Relaxed structures from a DFT study of S substituting for Rh at the coincidence interface of RhAl(110) with O-terminated α-quartz SiO2(0001)

They can include metastable forms and reference structures, such as a clean host or a free molecule. Learned potentials proposed many of the starting structures, and made any amorphous part.

A periodic cell (Al61O72Rh60SSi30), relaxed in r2SCAN with the first 38 atoms held:
224
Lattice="0 8.4245 0 -14.8926 0 0 0.5693 0.2004 23.4122" pbc="T T T"
Al -10.177 3.389 0.026
Al -4.3 7.672 0.021
Rh -2.67 1.131 0.125
Al -13.15 7.569 0.123
Rh -14.691 1.071 0.217
Rh -8.863 1.084 0.192
Rh -11.723 1.167 0.22
Rh -5.828 1.233 0.186
Rh -11.788 5.259 0.218
Rh -14.634 5.407 0.199
Rh -8.808 5.444 0.193
Rh -5.75 5.397 0.224
Rh -2.781 5.425 0.198
Si -7.641 7.001 20.704
Si -2.621 7.114 20.727
Si -10.2 2.523 20.787
Si -0.187 2.791 20.788
Si -5.125 2.963 20.756
Si -12.622 6.789 20.821
O -1.437 8.027 21.31
O -3.936 3.695 21.536
O -11.61 2.44 21.59
O -14.025 6.661 21.62
O -8.972 6.839 21.62
O -6.437 7.47 21.654
O -1.427 2.673 21.831
O -6.325 2.757 21.832
O -9.073 2.814 21.922
O -14.063 3.468 21.922
O -3.625 6.866 21.979
O -11.574 7.216 22.04
Al -0.347 7.653 22.608
Al -12.498 3.417 22.828
Al -9.851 7.687 22.899
Al -3.614 3.521 23.243
Al -6.742 3.625 23.315
Al -0.682 3.595 23.274
Al -6.664 7.776 23.361
Al -1.283 1.238 2.142
Al -7.279 1.261 2.14
Al -4.257 1.268 2.081
Rh -2.768 3.337 2.108
Rh -14.683 3.364 2.127
Al -7.255 5.481 2.133
Al -1.292 5.469 2.115
Al -13.198 1.259 2.172
Al -10.222 1.25 2.179
Rh -11.699 3.346 2.191
Rh -8.717 3.372 2.159
Rh -5.761 3.37 2.158
Al -13.192 5.448 2.197
Al -10.227 5.475 2.172
Al -4.264 5.466 2.152
Rh -14.698 7.539 2.188
Rh -11.677 7.565 2.186
Rh -8.729 7.58 2.191
Rh -5.757 7.596 2.159
Rh -2.788 7.594 2.16
Rh -14.682 1.251 4.249
Rh -2.779 1.273 4.241
Al -13.187 3.36 4.225
Al -10.215 3.371 4.244
Al -7.238 3.375 4.244
Al -4.272 3.363 4.194
Al -1.277 3.361 4.172
Rh -2.775 5.459 4.234
Al -13.19 7.572 4.21
Al -7.254 7.585 4.219
Al -4.259 7.585 4.202
Al -1.294 7.568 4.214
Rh -11.697 1.262 4.293
Rh -8.73 1.295 4.292
Rh -5.756 1.269 4.252
Rh -14.688 5.466 4.27
Rh -11.697 5.478 4.295
Rh -8.725 5.464 4.286
Rh -5.758 5.487 4.264
Al -10.198 7.579 4.255
Al -1.286 1.25 6.336
Rh -14.686 3.362 6.298
Rh -5.754 3.381 6.342
Rh -2.776 3.364 6.284
Rh -14.676 7.576 6.31
Rh -8.723 7.594 6.332
Rh -5.764 7.587 6.325
Rh -2.78 7.574 6.295
Al -13.186 1.261 6.369
Al -10.201 1.278 6.425
Al -7.235 1.274 6.392
Al -4.277 1.262 6.351
Rh -11.693 3.377 6.357
Rh -8.73 3.388 6.399
Al -13.183 5.472 6.388
Al -10.207 5.474 6.419
Al -7.24 5.484 6.401
Al -4.264 5.475 6.358
Al -1.29 5.471 6.354
Rh -11.701 7.589 6.352
Rh -14.676 1.238 8.403
Rh -2.768 1.227 8.367
Rh -5.744 1.259 8.447
Al -1.29 3.341 8.354
Al -13.228 3.374 8.397
Al -4.244 3.364 8.404
Rh -14.683 5.477 8.407
Rh -2.779 5.473 8.378
Al -13.22 7.57 8.445
Al -10.242 7.59 8.447
Al -4.304 7.573 8.417
Al -1.248 7.582 8.406
Rh -11.706 1.298 8.459
Rh -8.688 1.303 8.487
Al -7.247 3.378 8.516
Rh -11.691 5.439 8.493
Rh -8.691 5.49 8.477
Rh -5.75 5.489 8.47
Al -7.191 7.61 8.495
Al -10.185 3.385 8.624
Rh 0.11 3.393 10.32
Rh -2.739 7.47 10.345
Rh -5.639 3.298 10.397
Rh -2.762 3.432 10.354
Rh -11.811 7.548 10.377
Rh -8.751 7.546 10.374
Rh -11.959 3.239 10.462
Rh 0.151 7.433 10.468
Rh -5.655 7.592 10.537
Al -7.224 5.602 10.633
Al -13.402 1.189 10.735
Al -10.34 1.169 10.655
Al -4.054 1.226 10.698
Rh -1.346 1.247 10.661
Al -7.086 1.249 10.84
Al -1.332 5.392 10.832
Al -13.256 5.455 10.776
Al -4.231 5.505 10.894
Al -10.191 5.628 10.9
S -9.654 3.339 11.075
O -9.791 0.29 12.097
O -7.019 4.594 12.082
O -12.715 4.519 12.215
O -4.054 1.417 12.549
O -13.39 1.463 12.461
O -7.537 1.465 12.529
Al -3.999 3.253 12.649
O -10.548 5.858 12.604
Al -1.763 7.467 12.567
O -4.571 5.107 12.707
O -1.439 5.644 12.698
O -5.459 7.618 12.769
O -0.206 7.98 13.078
Si -8.715 0.647 13.272
Si -6.068 4.805 13.362
Si -11.589 4.892 13.356
Si -4.502 0.182 13.519
Si -13.965 0.559 13.644
O -2.561 3.379 13.575
O -8.122 7.725 13.941
O -5.466 3.33 13.97
O -10.798 3.617 13.964
Si -1.632 4.606 13.954
O -3.002 7.816 13.987
O -12.744 8.133 14.293
O -9.508 1.413 14.46
O -0.231 4.021 14.493
O -12.364 5.545 14.608
O -6.842 5.518 14.576
O 0.236 1.416 14.826
O -4.952 0.934 14.889
Si -10.29 2.643 15.135
O -2.298 5.524 15.117
Si -7.734 6.775 15.163
Si -5.365 2.42 15.371
Si -12.698 6.921 15.353
Si -0.175 2.782 15.542
Si -2.801 6.995 15.474
O -9.099 6.352 15.938
O -11.587 2.203 16.006
O -6.81 2.416 16.024
O -14.146 6.793 16.053
O -4.248 6.938 16.12
O -1.626 2.595 16.222
O -9.259 3.328 16.192
O -4.237 3.066 16.323
O -6.801 7.498 16.269
O -1.703 7.712 16.402
O -11.578 7.19 16.476
O -13.993 3.148 16.674
Si -7.919 3.026 17.035
Si -10.099 6.968 17.064
Si -5.456 7.327 17.133
Si -12.512 2.804 17.184
Si -2.861 2.931 17.189
Si -0.324 7.254 17.153
O -7.392 4.417 17.643
O -9.597 8.411 17.579
O -11.921 4.176 17.784
O -5.15 0.306 17.866
O -2.574 4.306 17.99
O 0.216 8.519 17.996
O -0.575 6.002 18.133
O -8.113 1.986 18.25
O -5.548 6.14 18.212
O -2.997 1.734 18.255
O -12.601 1.708 18.366
O -10.169 6 18.365
Si -8.859 0.683 18.831
Si -6.46 4.969 18.842
Si -4.052 0.749 18.976
Si -11.096 4.843 18.994
Si -1.447 4.933 18.968
Si -13.621 0.685 19.066
O -5.545 3.782 19.42
O -0.473 3.765 19.538
O -3.297 7.838 19.454
O -7.827 8.072 19.496
O -10.186 3.742 19.723
O -12.721 7.939 19.708
O -9.903 1.148 19.987
O -7.358 5.554 20.038
O -12.129 5.436 20.106
O 0.454 1.43 20.243
O -4.72 1.477 20.235
O -2.116 5.666 20.224

A slab (Al61O72Rh60SSi30, net moment 1.9 μB), relaxed in r2SCAN with the first 38 atoms held:
224
Lattice="0 8.4245 0 -14.8926 0 0 0 0 36.87" pbc="T T F"
Si -5.125 2.963 15.341
Si -7.641 7.001 15.289
Si -2.621 7.114 15.312
Si -10.2 2.523 15.372
Si -0.187 2.791 15.373
Si -12.622 6.789 15.406
O -1.437 8.027 15.895
O -3.936 3.695 16.121
O -11.61 2.44 16.175
O -14.025 6.661 16.205
O -8.972 6.839 16.205
O -6.437 7.47 16.239
O -1.427 2.673 16.416
O -6.325 2.757 16.416
O -9.073 2.814 16.507
O -14.063 3.468 16.507
O -3.625 6.866 16.564
O -11.574 7.216 16.624
Al -0.347 7.653 17.193
Al -12.498 3.417 17.413
Al -9.851 7.687 17.483
Al -3.614 3.521 17.828
Al -6.742 3.625 17.899
Al -0.682 3.595 17.859
Al -6.664 7.776 17.946
Al -9.608 3.59 18.023
Al -3.731 7.873 18.018
Rh -2.101 1.332 18.122
Al -12.581 7.77 18.12
Rh -14.122 1.272 18.214
Rh -8.294 1.284 18.189
Rh -11.154 1.368 18.217
Rh -5.258 1.433 18.183
Rh -11.219 5.459 18.215
Rh -14.065 5.607 18.196
Rh -8.239 5.644 18.19
Rh -5.18 5.597 18.221
Rh -2.212 5.625 18.195
O -2.75 1.039 6.5
O -8.436 1.502 6.647
O -6.131 5.411 6.63
O -11.152 5.583 6.606
O -4.103 1.057 6.682
O -13.621 1.513 6.815
O -1.945 4.701 6.778
O -10.152 6.411 7.568
O -5.23 6.354 7.58
O -12.612 2.354 7.749
O -7.536 2.226 7.773
Si -8.525 0.999 8.181
Si -3.43 1.28 8.245
Si -6.108 5.15 8.226
Si -11.074 5.22 8.18
Si -2.046 4.265 8.332
Si -13.466 1.125 8.382
O -2.781 2.788 8.407
O -10.4 3.882 8.716
O -7.962 8.017 8.659
O -12.764 8.186 8.821
O -2.747 8.323 8.808
O -5.372 3.909 8.885
O -9.788 1.353 9.119
O -0.626 3.975 9.096
O -2.642 5.587 9.109
O -4.756 1.387 9.22
O -7.347 5.527 9.182
O -12.264 5.625 9.189
O -14.658 1.447 9.414
Si -10.3 2.716 9.815
Si -7.879 6.906 9.822
Si -2.875 7.042 9.807
Si -12.751 6.987 9.907
Si -5.294 2.706 9.958
Si -0.334 2.79 10.14
O -11.738 2.403 10.496
O -9.327 6.582 10.476
O -14.214 6.783 10.52
O -4.344 6.967 10.495
O -6.758 2.418 10.595
O -1.681 2.393 10.929
O -9.271 3.176 10.97
O -1.809 7.322 11.014
O -6.888 7.451 10.975
O -4.261 3.16 11.123
O -11.75 7.338 11.13
O -14.118 3.274 11.21
Si -5.421 7.315 11.645
Si -12.656 2.884 11.743
Si -7.829 2.985 11.665
Si -10.259 7.104 11.69
Si -0.361 7.159 11.69
Si -2.863 2.931 11.886
O -9.689 0.086 12.223
O -7.354 4.411 12.238
O -5.077 0.289 12.392
O -12.023 4.199 12.416
O -14.749 0.049 12.514
O -2.445 4.347 12.542
O -12.724 1.697 12.839
O -0.383 5.97 12.782
O -5.462 6.132 12.751
O -7.978 1.952 12.901
O -10.267 6.045 12.926
O -3.005 1.81 13.031
Si -8.834 0.704 13.441
Si -6.4 4.995 13.406
Si -13.699 0.651 13.589
Si -4.081 0.746 13.585
Si -11.129 4.848 13.581
Si -1.36 4.96 13.558
O -5.506 3.806 14.016
O -0.426 3.776 14.144
O -3.325 7.839 14.069
O -7.843 8.046 14.074
O -10.203 3.737 14.288
O -12.768 7.931 14.273
O -9.879 1.15 14.603
O -7.311 5.573 14.606
O -12.12 5.423 14.739
O -14.468 1.421 14.796
O -4.811 1.446 14.835
O -2.077 5.683 14.799
Al -0.716 1.443 20.143
Al -6.707 1.459 20.13
Al -3.683 1.471 20.079
Rh -2.197 3.541 20.114
Rh -14.126 3.568 20.139
Al -6.682 5.681 20.123
Al -3.689 5.665 20.148
Al -0.726 5.672 20.114
Al -9.663 1.45 20.171
Al -12.638 1.463 20.169
Rh -11.143 3.546 20.189
Rh -8.149 3.574 20.156
Rh -5.182 3.569 20.156
Al -12.634 5.65 20.192
Al -9.668 5.677 20.161
Rh -14.135 7.744 20.191
Rh -11.122 7.768 20.185
Rh -8.164 7.779 20.181
Rh -5.185 7.796 20.156
Rh -2.217 7.799 20.168
Rh -5.179 1.465 22.244
Al -12.644 3.562 22.237
Al -9.66 3.569 22.227
Al -6.655 3.573 22.224
Al -3.688 3.566 22.214
Al -0.712 3.566 22.206
Rh -2.204 5.659 22.244
Al -12.635 7.777 22.224
Al -9.643 7.781 22.242
Al -6.682 7.787 22.213
Al -3.685 7.789 22.206
Al -0.726 7.775 22.229
Rh -14.123 1.456 22.26
Rh -11.148 1.462 22.29
Rh -8.165 1.481 22.267
Rh -2.206 1.485 22.256
Rh -14.131 5.674 22.277
Rh -11.144 5.677 22.281
Rh -8.159 5.673 22.266
Rh -5.181 5.69 22.254
Al -6.663 1.478 24.343
Al -3.69 1.474 24.346
Rh -14.131 3.575 24.346
Rh -8.159 3.578 24.343
Rh -5.179 3.579 24.334
Al -6.673 5.68 24.343
Rh -14.123 7.787 24.346
Rh -8.163 7.797 24.34
Rh -5.188 7.791 24.332
Rh -2.213 7.772 24.311
Al -12.653 1.471 24.388
Al -9.654 1.474 24.364
Al -0.717 1.468 24.356
Rh -11.142 3.578 24.354
Rh -2.201 3.581 24.356
Al -12.644 5.678 24.368
Al -9.649 5.682 24.357
Al -3.68 5.67 24.353
Al -0.728 5.673 24.372
Rh -11.142 7.789 24.353
Rh -2.201 1.447 26.377
Rh -14.128 1.475 26.438
Rh -11.129 1.473 26.428
Rh -8.155 1.478 26.413
Rh -5.185 1.5 26.414
Rh -14.135 5.679 26.421
Rh -11.135 5.685 26.419
Rh -8.157 5.686 26.408
Rh -5.186 5.661 26.398
Al -6.681 7.793 26.445
Al -3.712 7.78 26.435
Al -12.63 3.574 26.464
Al -9.637 3.58 26.469
Al -6.664 3.58 26.481
Al -3.648 3.562 26.525
Rh -2.193 5.64 26.458
Al -12.621 7.792 26.472
Al -9.648 7.792 26.476
Al -0.704 7.804 26.475
Al -0.735 3.523 26.599
Rh -2.198 7.711 28.447
Rh -5.261 7.803 28.43
Al -3.694 1.325 28.532
Rh -14.005 3.606 28.521
Rh -11.11 3.578 28.453
Rh -8.144 3.586 28.468
Rh -5.081 3.594 28.54
Rh -14.104 7.752 28.495
Rh -11.127 7.797 28.476
Rh -8.155 7.8 28.46
Al -12.675 1.451 28.622
Al -9.636 1.471 28.617
Al -6.669 1.505 28.648
Al -12.616 5.711 28.62
Al -9.64 5.698 28.61
Al -6.687 5.675 28.637
Al -0.705 5.695 28.647
Al -3.801 5.811 28.566
Rh -1.258 1.93 28.984
Al -2.962 3.506 29.722
Al -0.702 0.01 30.224
S -0.806 3.96 30.306

A slab (Al61O72Rh61Si30, net moment 1.5 μB), relaxed in r2SCAN with the first 38 atoms held:
224
Lattice="0 8.4245 0 -14.8926 0 0 0 0 36.87" pbc="T T F"
Si -5.125 2.963 15.341
Si -7.641 7.001 15.289
Si -2.621 7.114 15.312
Si -10.2 2.523 15.372
Si -0.187 2.791 15.373
Si -12.622 6.789 15.406
O -1.437 8.027 15.895
O -3.936 3.695 16.121
O -11.61 2.44 16.175
O -14.025 6.661 16.205
O -8.972 6.839 16.205
O -6.437 7.47 16.239
O -1.427 2.673 16.416
O -6.325 2.757 16.416
O -9.073 2.814 16.507
O -14.063 3.468 16.507
O -3.625 6.866 16.564
O -11.574 7.216 16.624
Al -0.347 7.653 17.193
Al -12.498 3.417 17.413
Al -9.851 7.687 17.483
Al -3.614 3.521 17.828
Al -6.742 3.625 17.899
Al -0.682 3.595 17.859
Al -6.664 7.776 17.946
Al -9.608 3.59 18.023
Al -3.731 7.873 18.018
Rh -2.101 1.332 18.122
Al -12.581 7.77 18.12
Rh -14.122 1.272 18.214
Rh -8.294 1.284 18.189
Rh -11.154 1.368 18.217
Rh -5.258 1.433 18.183
Rh -11.219 5.459 18.215
Rh -14.065 5.607 18.196
Rh -8.239 5.644 18.19
Rh -5.18 5.597 18.221
Rh -2.212 5.625 18.195
O -2.752 1.036 6.5
O -8.442 1.497 6.645
O -6.131 5.414 6.631
O -11.154 5.581 6.607
O -4.104 1.055 6.684
O -13.624 1.513 6.817
O -1.946 4.7 6.779
O -10.153 6.408 7.567
O -5.229 6.356 7.582
O -7.538 2.221 7.768
O -12.614 2.352 7.75
Si -8.527 0.995 8.181
Si -3.429 1.277 8.245
Si -11.075 5.218 8.181
Si -6.106 5.151 8.226
Si -2.045 4.262 8.332
Si -13.467 1.123 8.383
O -2.779 2.785 8.407
O -10.401 3.88 8.716
O -7.962 8.014 8.659
O -12.765 8.183 8.821
O -2.747 8.32 8.808
O -5.37 3.908 8.883
O -9.788 1.35 9.12
O -0.624 3.972 9.095
O -2.641 5.584 9.111
O -4.754 1.387 9.222
O -7.344 5.525 9.184
O -12.263 5.623 9.191
O -14.658 1.445 9.417
Si -10.3 2.714 9.816
Si -7.877 6.905 9.823
Si -2.874 7.04 9.808
Si -12.75 6.985 9.908
Si -5.293 2.706 9.958
Si -0.333 2.788 10.141
O -11.738 2.401 10.497
O -9.326 6.58 10.477
O -14.213 6.781 10.522
O -4.343 6.964 10.497
O -6.757 2.419 10.595
O -1.681 2.393 10.93
O -9.271 3.175 10.97
O -1.807 7.321 11.014
O -6.886 7.451 10.975
O -4.26 3.162 11.122
O -11.749 7.338 11.13
O -14.118 3.273 11.211
Si -5.42 7.315 11.645
Si -12.655 2.884 11.743
Si -7.828 2.985 11.665
Si -10.258 7.104 11.691
Si -0.36 7.159 11.691
Si -2.862 2.932 11.887
O -9.688 0.087 12.223
O -7.354 4.411 12.238
O -5.076 0.29 12.391
O -12.022 4.2 12.415
O -14.748 0.05 12.514
O -2.444 4.349 12.541
O -12.723 1.699 12.842
O -0.382 5.972 12.785
O -5.463 6.132 12.753
O -7.977 1.952 12.901
O -10.267 6.046 12.928
O -3.006 1.813 13.032
Si -8.833 0.705 13.44
Si -6.4 4.995 13.406
Si -13.698 0.652 13.59
Si -4.08 0.747 13.585
Si -11.129 4.848 13.582
Si -1.359 4.961 13.559
O -5.506 3.806 14.016
O -0.426 3.776 14.144
O -3.324 7.84 14.069
O -7.842 8.045 14.074
O -10.204 3.737 14.288
O -12.767 7.931 14.273
O -9.878 1.15 14.602
O -7.311 5.573 14.607
O -12.121 5.423 14.739
O -14.468 1.421 14.797
O -4.811 1.446 14.836
O -2.077 5.683 14.8
Al -0.716 1.443 20.142
Al -6.708 1.46 20.129
Al -3.683 1.471 20.079
Rh -2.196 3.542 20.113
Rh -14.125 3.568 20.139
Al -6.683 5.681 20.123
Al -3.689 5.666 20.148
Al -0.726 5.672 20.114
Al -12.637 1.463 20.169
Al -9.663 1.45 20.17
Rh -11.144 3.547 20.19
Rh -8.149 3.575 20.155
Rh -5.183 3.57 20.155
Al -12.634 5.651 20.193
Al -9.668 5.677 20.161
Rh -14.134 7.744 20.192
Rh -11.121 7.768 20.186
Rh -8.165 7.779 20.181
Rh -5.185 7.796 20.156
Rh -2.217 7.8 20.168
Rh -5.181 1.467 22.244
Al -12.644 3.563 22.238
Al -9.657 3.57 22.224
Al -6.657 3.574 22.224
Al -3.689 3.567 22.212
Al -0.712 3.566 22.204
Rh -2.203 5.66 22.243
Al -12.635 7.776 22.226
Al -9.643 7.781 22.244
Al -6.684 7.788 22.213
Al -3.685 7.79 22.204
Al -0.725 7.775 22.229
Rh -14.123 1.456 22.261
Rh -11.148 1.462 22.29
Rh -8.165 1.482 22.267
Rh -2.206 1.487 22.254
Rh -14.13 5.674 22.28
Rh -11.143 5.677 22.282
Rh -8.159 5.674 22.268
Rh -5.183 5.69 22.253
Al -6.664 1.479 24.345
Al -3.693 1.475 24.34
Rh -14.131 3.576 24.349
Rh -11.135 3.578 24.348
Rh -8.158 3.579 24.346
Rh -5.181 3.583 24.335
Al -6.676 5.682 24.345
Al -3.683 5.674 24.345
Rh -8.163 7.797 24.343
Rh -5.19 7.791 24.33
Rh -2.213 7.776 24.307
Al -12.653 1.468 24.388
Al -9.652 1.473 24.365
Al -0.714 1.468 24.353
Rh -2.201 3.582 24.353
Al -12.643 5.678 24.371
Al -9.648 5.683 24.362
Al -0.727 5.674 24.374
Rh -14.125 7.784 24.351
Rh -11.143 7.789 24.356
Rh -14.134 1.477 26.443
Rh -11.129 1.471 26.428
Rh -8.154 1.481 26.415
Rh -5.182 1.498 26.412
Rh -2.204 1.451 26.369
Al -12.606 3.573 26.437
Rh -2.208 5.646 26.446
Rh -14.135 5.669 26.436
Rh -11.136 5.687 26.423
Rh -8.155 5.686 26.414
Rh -5.188 5.67 26.4
Al -3.717 7.786 26.43
Al -9.633 3.582 26.476
Al -6.656 3.581 26.489
Al -3.658 3.565 26.509
Al -12.626 7.791 26.478
Al -9.647 7.792 26.481
Al -6.684 7.796 26.451
Al -0.707 7.797 26.48
Al -0.746 3.531 26.598
Rh -2.223 7.727 28.438
Rh -5.253 7.82 28.437
Al -3.664 1.355 28.539
Rh -13.981 3.574 28.483
Rh -11.112 3.576 28.452
Rh -8.132 3.588 28.474
Rh -5.045 3.59 28.538
Rh -14.112 7.759 28.503
Rh -11.131 7.795 28.48
Rh -8.158 7.801 28.465
Al -12.671 1.437 28.624
Al -9.636 1.476 28.622
Al -6.669 1.508 28.64
Al -12.625 5.705 28.643
Al -9.641 5.692 28.62
Al -6.68 5.682 28.639
Al -3.813 5.818 28.578
Al -0.745 5.703 28.651
Rh -1.114 1.887 28.907
Al -2.752 3.558 29.604
Al -0.733 -0.001 30.245
Rh -0.651 4.145 30.416

A slab (Al61O72Rh60SSi30, net moment 0.1 μB), relaxed in r2SCAN with the first 38 atoms held:
224
Lattice="0 8.4245 0 -14.8926 0 0 0 0 36.87" pbc="T T F"
Si -5.125 2.963 15.341
Si -7.641 7.001 15.289
Si -2.621 7.114 15.312
Si -10.2 2.523 15.372
Si -0.187 2.791 15.373
Si -12.622 6.789 15.406
O -1.437 8.027 15.895
O -3.936 3.695 16.121
O -11.61 2.44 16.175
O -14.025 6.661 16.205
O -8.972 6.839 16.205
O -6.437 7.47 16.239
O -1.427 2.673 16.416
O -6.325 2.757 16.416
O -9.073 2.814 16.507
O -14.063 3.468 16.507
O -3.625 6.866 16.564
O -11.574 7.216 16.624
Al -0.347 7.653 17.193
Al -12.498 3.417 17.413
Al -9.851 7.687 17.483
Al -3.614 3.521 17.828
Al -6.742 3.625 17.899
Al -0.682 3.595 17.859
Al -6.664 7.776 17.946
Al -9.608 3.59 18.023
Al -3.731 7.873 18.018
Rh -2.101 1.332 18.122
Al -12.581 7.77 18.12
Rh -14.122 1.272 18.214
Rh -8.294 1.284 18.189
Rh -11.154 1.368 18.217
Rh -5.258 1.433 18.183
Rh -11.219 5.459 18.215
Rh -14.065 5.607 18.196
Rh -8.239 5.644 18.19
Rh -5.18 5.597 18.221
Rh -2.212 5.625 18.195
O -2.749 1.035 6.499
O -8.439 1.5 6.646
O -6.137 5.406 6.627
O -11.154 5.581 6.606
O -4.101 1.056 6.682
O -13.624 1.513 6.815
O -1.945 4.702 6.778
O -10.154 6.409 7.567
O -5.234 6.353 7.573
O -12.614 2.352 7.749
O -7.538 2.225 7.77
Si -8.527 0.997 8.18
Si -3.429 1.279 8.244
Si -6.11 5.148 8.223
Si -11.075 5.219 8.18
Si -2.045 4.264 8.331
Si -13.467 1.123 8.382
O -2.779 2.786 8.406
O -10.401 3.881 8.715
O -7.963 8.016 8.658
O -12.765 8.184 8.82
O -2.747 8.321 8.808
O -5.371 3.909 8.883
O -9.788 1.351 9.119
O -0.624 3.973 9.095
O -2.641 5.585 9.11
O -4.755 1.387 9.219
O -7.346 5.526 9.182
O -12.265 5.623 9.189
O -14.658 1.445 9.415
Si -10.3 2.715 9.815
Si -7.878 6.906 9.822
Si -2.874 7.041 9.807
Si -12.75 6.986 9.906
Si -5.293 2.706 9.957
Si -0.333 2.789 10.14
O -11.738 2.402 10.497
O -9.326 6.581 10.476
O -14.213 6.782 10.521
O -4.343 6.965 10.496
O -6.757 2.419 10.594
O -1.681 2.394 10.929
O -9.271 3.176 10.968
O -1.808 7.322 11.014
O -6.887 7.451 10.974
O -4.26 3.161 11.122
O -11.749 7.338 11.129
O -14.118 3.273 11.21
Si -5.421 7.315 11.644
Si -12.656 2.884 11.743
Si -7.829 2.985 11.664
Si -10.259 7.104 11.69
Si -0.36 7.159 11.691
Si -2.863 2.932 11.886
O -9.689 0.086 12.223
O -7.354 4.411 12.238
O -5.077 0.289 12.391
O -12.023 4.199 12.415
O -14.748 0.049 12.514
O -2.445 4.348 12.542
O -12.723 1.698 12.84
O -0.383 5.97 12.783
O -5.463 6.132 12.752
O -7.978 1.952 12.9
O -10.267 6.045 12.926
O -3.006 1.811 13.031
Si -8.834 0.705 13.44
Si -6.4 4.995 13.406
Si -13.698 0.651 13.589
Si -4.081 0.746 13.584
Si -11.129 4.848 13.581
Si -1.36 4.96 13.559
O -5.506 3.806 14.016
O -0.426 3.775 14.144
O -3.324 7.84 14.069
O -7.843 8.046 14.074
O -10.204 3.737 14.289
O -12.767 7.931 14.273
O -9.878 1.15 14.602
O -7.311 5.573 14.606
O -12.12 5.423 14.739
O -14.468 1.421 14.797
O -4.811 1.446 14.835
O -2.077 5.683 14.8
Al -0.718 1.441 20.139
Al -6.708 1.459 20.131
Al -3.686 1.47 20.078
Rh -2.2 3.541 20.115
Rh -14.125 3.567 20.132
Al -6.683 5.683 20.124
Al -3.692 5.669 20.149
Al -0.727 5.674 20.112
Al -9.66 1.448 20.171
Al -12.637 1.461 20.166
Rh -11.141 3.545 20.185
Rh -8.15 3.575 20.158
Rh -5.187 3.57 20.156
Al -12.632 5.651 20.19
Al -9.665 5.678 20.161
Rh -14.134 7.743 20.192
Rh -11.119 7.767 20.187
Rh -8.163 7.779 20.187
Rh -5.187 7.797 20.163
Rh -2.221 7.798 20.168
Al -12.635 3.561 22.224
Al -9.661 3.568 22.227
Al -6.662 3.575 22.226
Al -3.696 3.57 22.201
Al -0.711 3.568 22.19
Rh -2.207 5.673 22.243
Al -12.638 7.774 22.229
Al -6.684 7.789 22.226
Al -3.685 7.792 22.218
Al -0.729 7.776 22.231
Rh -14.121 1.456 22.253
Rh -11.145 1.459 22.289
Rh -8.164 1.482 22.275
Rh -5.184 1.469 22.251
Rh -2.21 1.477 22.251
Rh -14.13 5.672 22.271
Rh -11.139 5.676 22.279
Rh -8.159 5.674 22.275
Rh -5.187 5.693 22.262
Al -9.64 7.781 22.253
Al -3.705 1.48 24.339
Al -0.711 1.466 24.328
Rh -14.118 3.575 24.328
Rh -5.189 3.59 24.343
Rh -2.207 3.591 24.311
Al -3.689 5.689 24.347
Rh -14.129 7.78 24.349
Rh -2.209 7.791 24.346
Al -12.641 1.461 24.371
Al -9.657 1.469 24.372
Al -6.664 1.475 24.361
Rh -11.141 3.575 24.356
Rh -8.167 3.578 24.352
Al -12.633 5.679 24.352
Al -9.649 5.681 24.366
Al -6.675 5.691 24.362
Al -0.724 5.687 24.356
Rh -11.144 7.782 24.358
Rh -8.16 7.797 24.359
Rh -5.187 7.794 24.351
Rh -14.13 1.448 26.406
Rh -11.144 1.46 26.43
Rh -8.163 1.471 26.429
Rh -5.179 1.498 26.433
Rh -2.197 1.507 26.355
Al -0.688 3.57 26.444
Rh -14.112 5.684 26.404
Rh -11.144 5.677 26.425
Rh -8.161 5.689 26.426
Rh -5.179 5.688 26.437
Rh -2.209 5.729 26.433
Al -12.633 3.563 26.475
Al -9.656 3.574 26.491
Al -6.697 3.583 26.47
Al -3.696 3.595 26.452
Al -12.65 7.784 26.486
Al -9.66 7.785 26.485
Al -6.669 7.802 26.502
Al -3.689 7.814 26.485
Al -0.764 7.835 26.601
Al -3.496 1.427 28.523
Rh -11.145 3.543 28.481
Rh -14.105 3.574 28.455
Rh -8.159 3.574 28.487
Rh -5.186 3.58 28.527
Rh -2.211 3.688 28.479
Al -3.688 5.735 28.535
Rh -11.164 7.778 28.473
Rh -8.182 7.78 28.481
Rh -5.135 7.897 28.519
Al -12.735 1.436 28.62
Al -9.658 1.465 28.619
Al -6.679 1.477 28.648
Al -12.612 5.634 28.64
Al -0.616 5.59 28.559
Al -9.673 5.66 28.627
Al -6.675 5.697 28.626
Rh -14.155 7.667 28.55
Rh -0.881 1.392 28.7
Al -1.514 7.91 29.79
Al -3.674 3.653 30.348
S -3.612 7.185 30.347
